Relaxed surfaces of Li3Zn3Ti5ScO16 (P21)

Miller indices refer to the conventional cell with roughly a = 8.4 Å, b = 8.4 Å, c = 8.4 Å, beta = 90.1°. A slab's termination, or an adsorbate's site, needn't be the most stable one. Unless it was free, the lattice is the bulk crystal's, which may come from another functional.

A (001) slab (12 Li, 64 O, 4 Sc, 20 Ti and 12 Zn atoms), relaxed in r2SCAN:
112
Lattice="8.3765 0 0 0 8.4201 0 0 0 31.8015" pbc="T T F"
O 5.019 2.485 7.998
Zn 5.569 0.696 8.058
O 3.645 0.312 8.338
Li 0.839 0.049 8.446
O 1.243 1.977 8.43
O 5.321 6.073 8.397
O 7.112 8.181 8.509
O 7.149 4.306 8.557
O 0.754 6.401 8.647
Ti 3.01 2.072 8.697
O 3.24 4.038 8.731
Ti 5.206 4.215 8.717
Ti 7.322 6.195 8.735
Zn 0.048 3.124 9.479
Zn 4.136 7.254 9.486
O 3.124 2.21 10.526
O 5.072 4.146 10.53
O 7.408 6.353 10.537
O 0.974 8.289 10.539
Sc 7.304 0.102 10.611
O 3.004 6.17 10.595
Ti 1.134 6.487 10.561
Ti 3.088 4.17 10.689
O 1.154 4.316 10.666
O 7.261 2.107 10.8
O 5.204 8.411 10.804
Li 5.107 2.165 10.889
Li 2.01 1.057 11.734
Li 6.209 5.239 11.735
O 0.996 6.319 12.522
O 3.044 4.195 12.576
O 7.106 0.118 12.682
Ti 7.2 2.25 12.734
Li 3.085 6.319 12.712
Ti 5.089 8.391 12.661
O 5.28 1.946 12.827
O 7.271 4.048 12.83
Sc 0.949 4.309 12.784
O 3.217 0.002 12.926
O 0.798 2.169 12.935
O 5.159 6.455 12.911
Zn 8.287 7.388 13.746
Zn 4.078 3.126 13.834
Ti 5.195 6.226 14.744
O 7.38 2.08 14.783
O 0.994 4.027 14.825
Ti 2.985 8.341 14.804
O 5.041 8.269 14.763
O 1.111 0.093 14.859
Ti 0.877 2.132 14.885
Li 7.245 4.184 14.882
O 3.183 6.446 14.878
O 2.944 1.964 14.968
O 5.112 4.351 14.982
O 7.13 6.296 14.957
Zn 6.162 1.006 15.866
Zn 2.064 5.216 15.935
O 3.114 0.14 16.819
O 1.096 2.085 16.845
O 5.282 6.174 16.834
O 5.043 2.235 16.924
O 7.115 4.303 16.943
Ti 7.349 6.342 16.916
Li 0.981 8.394 16.92
O 3.185 4.058 17.038
Ti 5.241 4.131 16.997
O 0.847 6.29 17.018
O 7.232 8.237 16.976
Ti 3.032 2.016 17.058
Zn 4.148 7.336 17.968
Zn 8.316 3.178 18.056
O 3.067 2.245 18.89
O 5.009 4.212 18.876
O 7.428 6.379 18.867
Sc 7.277 0.099 19.017
O 2.946 6.156 18.975
O 0.955 8.258 18.972
Li 5.141 2.109 19.09
Ti 3.138 4.181 19.141
O 1.12 4.328 19.119
Ti 1.026 6.46 19.067
O 5.182 8.405 19.226
O 7.23 2.109 19.28
Li 2.017 1.029 20.067
Li 6.216 5.267 20.068
Li 3.119 6.375 20.912
O 3.022 4.201 20.997
O 0.965 6.317 21.001
O 7.072 0.106 21.135
Ti 5.138 8.38 21.113
O 5.222 1.96 21.206
Ti 7.092 2.276 21.24
Sc 0.922 4.312 21.191
O 0.818 2.143 21.265
O 7.252 4.079 21.263
O 5.102 6.42 21.276
O 3.154 8.356 21.272
Zn 4.091 3.044 22.316
Zn 8.178 7.334 22.323
Ti 3.02 0.005 23.085
Ti 0.904 1.985 23.067
Ti 5.216 6.282 23.104
O 4.986 8.248 23.07
O 1.077 0.096 23.244
O 7.472 2.191 23.154
O 1.115 3.971 23.293
O 2.905 1.863 23.404
Li 7.387 4.259 23.356
O 6.983 6.188 23.371
O 4.581 4.522 23.464
Zn 2.657 4.906 23.743
O 3.207 6.695 23.804

A (001) slab (12 Li, 64 O, 4 Sc, 20 Ti and 12 Zn atoms), relaxed in r2SCAN with the first 56 atoms held:
112
Lattice="8.3765 0 0 0 8.4201 0 0 0 30.908" pbc="T T F"
Zn 6.197 1.005 11.666
Zn 2.105 5.215 11.723
O 3.151 0.137 12.617
O 1.135 2.077 12.64
O 5.318 6.169 12.627
O 5.077 2.234 12.722
O 7.154 4.299 12.728
Ti 7.393 6.33 12.707
Li 1.019 8.394 12.725
O 3.224 4.06 12.834
Ti 5.276 4.132 12.79
O 0.89 6.29 12.81
O 7.264 8.227 12.767
Ti 3.069 2.011 12.865
Zn 8.365 3.187 13.83
Zn 4.177 7.324 13.755
O 3.1 2.247 14.691
O 5.049 4.213 14.669
O 7.462 6.367 14.656
Sc 7.3 0.059 14.807
O 2.991 6.162 14.79
O 0.983 8.256 14.786
Li 5.165 2.119 14.881
Ti 3.173 4.198 14.93
O 1.167 4.323 14.902
Ti 1.082 6.455 14.866
O 7.265 2.091 15.035
O 5.196 8.412 15.024
Li 2.015 1.061 15.939
Li 6.249 5.272 15.873
O 3.068 4.202 16.788
O 0.999 6.301 16.777
O 7.097 0.113 16.91
Ti 7.182 2.244 16.946
Li 3.098 6.329 16.931
Ti 5.091 8.408 16.882
O 5.273 1.951 17.021
O 7.281 4.046 17.026
Sc 0.964 4.269 17.004
O 3.214 0.003 17.143
O 5.164 6.457 17.121
O 0.801 2.157 17.156
Zn 8.275 7.397 17.981
Zn 4.087 3.114 18.057
Ti 5.195 6.222 18.947
O 7.374 2.08 19.002
O 1 4.017 19.045
Ti 2.988 8.343 19.021
O 5.04 8.27 18.978
O 1.11 0.089 19.083
Ti 0.87 2.12 19.105
Li 7.245 4.184 19.087
O 3.187 6.444 19.09
O 2.946 1.959 19.184
O 5.113 4.348 19.195
O 7.129 6.287 19.171
Li 5.722 4.783 7.988
Li 1.525 0.285 8.234
O 7.36 3.859 8.184
O 3.068 4.292 8.311
O 7.122 0.164 8.412
O 1.09 6.347 8.387
Sc 1.114 4.382 8.487
O 5.323 1.93 8.595
Li 3.064 6.242 8.59
Ti 5.209 0.012 8.744
O 0.842 2.074 8.711
Ti 7.265 2.125 8.737
O 5.228 6.468 8.698
O 3.314 8.391 8.716
Zn 3.973 3.103 9.451
Zn 8.194 7.227 9.455
O 1.02 4.055 10.535
O 1.137 0.077 10.553
O 7.395 2.152 10.592
Ti 5.208 6.123 10.57
Ti 2.964 8.311 10.643
O 5.105 8.287 10.573
O 2.974 1.955 10.727
Ti 1.02 2.176 10.68
O 5.161 4.301 10.677
O 7.135 6.235 10.729
O 3.245 6.439 10.696
Li 7.361 4.202 10.77
Zn 2.021 5.267 20.11
Zn 6.169 1.006 20.167
O 3.095 0.087 21.021
O 1.09 2.074 21.023
O 5.272 6.179 21.039
Li 0.898 0.011 21.124
O 4.989 2.239 21.077
O 7.138 4.297 21.143
O 3.12 4.08 21.199
O 0.854 6.376 21.183
Ti 7.223 6.362 21.213
O 7.254 8.257 21.235
Ti 3.026 1.931 21.302
Ti 5.31 4.104 21.27
Zn 4.191 7.399 22.39
Zn 8.311 3.197 22.45
Ti 3.025 4.216 23.043
O 4.922 4.174 23.05
O 7.44 6.311 23.019
O 3.044 2.3 23.061
O 2.95 6.133 23.125
Ti 1.038 6.372 23.058
Sc 7.217 0.116 23.315
O 7.159 2.041 23.307
O 5.257 0.079 23.415
Li 5.202 2.039 23.353
O 1.158 4.386 23.385
O 0.887 8.056 23.513

A (100) slab (12 Li, 64 O, 4 Sc, 20 Ti and 12 Zn atoms), relaxed in r2SCAN:
112
Lattice="8.4201 0 0 0 8.4228 0 0 0 31.5822" pbc="T T F"
O 4.599 2.829 8.091
O 4.53 7.697 8.191
Zn 6.472 2.874 8.335
O 6.433 5.482 8.307
Li 1.932 3.085 8.371
O 8.238 7.239 8.363
O 2.321 1.179 8.478
O 8.267 3.418 8.48
O 1.842 5.206 8.548
Ti 4.104 1.099 8.614
Ti 8.388 5.351 8.629
Ti 6.276 7.328 8.646
O 6.375 0.892 8.727
Li 4.619 4.747 8.677
Zn 1.047 0.006 9.321
Ti 2.276 5.262 10.391
O 4.351 1.009 10.465
O 2.131 3.335 10.53
O 0.075 5.224 10.456
O 4.059 5.363 10.467
O 6.244 7.396 10.504
O 8.316 1.012 10.617
Sc 0.138 3.032 10.61
O 2.076 7.287 10.64
Li 4.175 7.426 10.607
Ti 6.411 0.99 10.695
O 6.451 2.889 10.737
Zn 3.207 2.107 11.625
Zn 7.374 6.273 11.685
O 2.18 5.42 12.422
Ti 2.126 7.359 12.512
O 6.341 1.078 12.591
O 8.296 3.072 12.649
Sc 4.285 5.247 12.565
Li 0.015 0.982 12.693
O 6.307 5.026 12.689
O 4.034 7.294 12.655
O 2.11 0.902 12.781
Ti 6.489 3.111 12.763
O 4.359 3.161 12.81
O 0.119 7.35 12.806
Li 1.105 4.212 13.675
Zn 5.234 8.381 13.741
O 1.991 7.44 14.617
Ti 2.046 1.11 14.704
O 2.276 2.945 14.749
O 6.192 3.054 14.655
O 4.213 5.049 14.691
Ti 8.382 7.276 14.695
O 0.173 0.874 14.81
Ti 4.213 3.199 14.818
Li 6.338 5.199 14.758
O 4.093 1.085 14.861
O 0.036 5.393 14.892
O 6.48 7.34 14.861
Zn 3.143 6.305 15.745
Zn 7.353 2.006 15.838
O 2.27 0.971 16.721
O 4.246 2.918 16.69
O 8.303 7.225 16.721
Li 2.128 3.111 16.824
Ti 0.003 5.111 16.765
O 6.486 5.365 16.833
O 4.383 7.436 16.772
Ti 4.172 1.034 16.887
O 0.003 3.261 16.891
O 1.982 5.256 16.927
Ti 6.256 7.2 16.879
O 6.201 0.871 16.965
Zn 1.024 8.352 17.842
Li 5.315 4.098 17.907
O 4.33 0.961 18.776
O 0.149 5.15 18.772
Ti 2.279 5.2 18.819
O 6.32 7.409 18.802
O 8.244 1.016 18.927
O 2.097 3.285 18.893
O 4.086 5.239 18.933
Li 4.225 7.328 18.89
Sc 0.075 3.064 19.017
O 2.131 7.233 18.991
Ti 6.336 0.952 19.07
O 6.391 2.891 19.16
Zn 3.164 2.038 19.897
Zn 7.417 6.204 19.957
O 2.24 5.422 20.845
O 6.287 1.024 20.942
Ti 2.2 7.321 20.887
Li 8.385 0.884 20.976
Sc 4.348 5.278 20.972
O 4.106 7.299 20.965
O 2.034 0.915 21.078
O 8.269 2.947 21.116
O 4.285 3.087 21.127
O 6.341 4.975 21.052
O 0.141 7.301 21.117
Ti 6.486 3.049 21.191
Zn 5.257 8.304 22.262
Ti 2.066 0.982 22.937
Li 0.409 3.564 22.905
O 2.164 7.419 22.855
Ti 4.178 2.959 22.953
O 6.052 3.105 23.034
Ti 8.314 7.211 22.968
O 4.057 4.892 23.103
O 6.531 7.131 23.104
O 4.027 1.071 23.219
Li 6.142 5.226 23.211
Zn 2.261 5.437 23.247
O 2.223 2.829 23.275
O 0.32 0.613 23.391
O 0.389 5.482 23.491

A (010) slab (12 Li, 64 O, 4 Sc, 20 Ti and 12 Zn atoms), relaxed in r2SCAN with the first 58 atoms held:
112
Lattice="8.3765 0 0 0.0376 8.4227 0 0 0 31.8126" pbc="T T F"
Zn 4.162 2.061 11.66
Zn 0.064 6.287 11.732
O 1.075 1.073 12.562
O 7.356 3.091 12.591
O 3.299 7.284 12.606
Li 7.32 1.03 12.73
O 3.143 3.329 12.748
Ti 3.248 5.187 12.744
Ti 5.351 7.327 12.678
Sc 1.039 3.113 12.815
O 5.124 5.449 12.759
O 7.229 7.389 12.845
O 5.188 0.922 12.893
O 1.242 5.215 12.869
Li 6.324 4.245 13.817
Zn 2.18 8.395 13.761
O 3.066 5.327 14.707
O 5.393 7.49 14.715
O 7.204 0.946 14.833
Ti 5.27 1.171 14.767
O 1.074 3.341 14.847
O 0.965 7.307 14.836
Li 3.174 3.186 14.875
O 7.538 5.462 14.913
Ti 7.469 7.411 14.876
O 3.262 1.027 14.99
O 5.239 2.997 15.003
Ti 1.157 5.251 15
Zn 8.35 2.136 15.942
Zn 4.252 6.362 15.87
O 5.115 1.139 16.816
O 1.058 5.332 16.801
O 7.339 7.35 16.773
Ti 3.063 1.096 16.888
Li 1.094 7.392 16.94
O 3.29 2.974 16.969
Ti 5.166 3.235 16.954
O 5.271 5.093 16.958
Sc 7.375 5.31 17.025
O 1.185 1.034 17.055
O 7.172 3.207 17.079
O 3.226 7.501 17.103
Zn 6.234 0.028 17.971
Li 2.09 4.178 18.027
O 3.021 0.933 18.925
O 5.348 3.096 18.917
O 7.449 1.115 19.046
Ti 3.144 7.252 18.977
O 1.21 7.477 19.043
Ti 0.945 1.012 19.086
O 0.877 2.961 19.123
O 7.34 5.082 19.057
Li 5.241 5.237 19.085
Ti 7.257 3.171 19.21
O 3.175 5.426 19.213
O 5.152 7.395 19.2
Zn 4.162 2.061 20.08
Zn 0.064 6.287 20.153
O 1.148 5.124 8.306
O 3.213 2.897 8.405
O 4.974 4.892 8.436
O 5.043 1.169 8.457
Sc 7.592 5.337 8.546
O 7.467 7.221 8.455
Li 0.999 7.401 8.518
Zn 3.015 5.038 8.566
O 1.241 1.039 8.735
Ti 3.139 1.067 8.725
Li 1.132 3.114 8.657
Ti 5.262 3.1 8.721
O 7.11 3.236 8.668
O 3.151 7.498 8.738
Zn 6.311 8.365 9.339
Ti 0.822 0.941 10.602
O 3.059 0.938 10.572
O 7.378 1.101 10.632
O 5.327 3.14 10.57
O 7.36 5.095 10.598
Li 5.298 5.289 10.609
Ti 3.161 7.244 10.556
O 0.826 2.931 10.691
O 1.219 7.464 10.681
Ti 7.315 3.202 10.774
O 3.226 5.417 10.784
O 5.162 7.41 10.809
O 1.072 1.044 21.024
Li 7.28 0.994 20.967
O 7.383 3.06 21.055
O 3.309 7.275 21.088
Ti 5.263 7.339 21.102
O 5.265 0.929 21.244
Sc 1.071 3.032 21.249
O 3.159 3.316 21.188
Ti 3.304 5.17 21.203
O 5.133 5.425 21.174
O 1.185 5.205 21.286
O 7.265 7.395 21.257
Zn 2.198 0.048 22.334
Li 6.246 4.361 22.297
O 5.431 7.523 23.032
Ti 5.153 1.077 23.106
O 2.937 5.181 23.115
Ti 1.102 5.36 23.136
Ti 7.4 7.366 23.13
O 0.968 7.279 23.201
O 3.392 1.188 23.349
Li 3.524 3.228 23.33
O 0.801 3.448 23.308
O 5.617 2.853 23.424
O 7.534 5.581 23.535
Zn 7.539 2.603 23.633
O 7.157 0.723 23.746
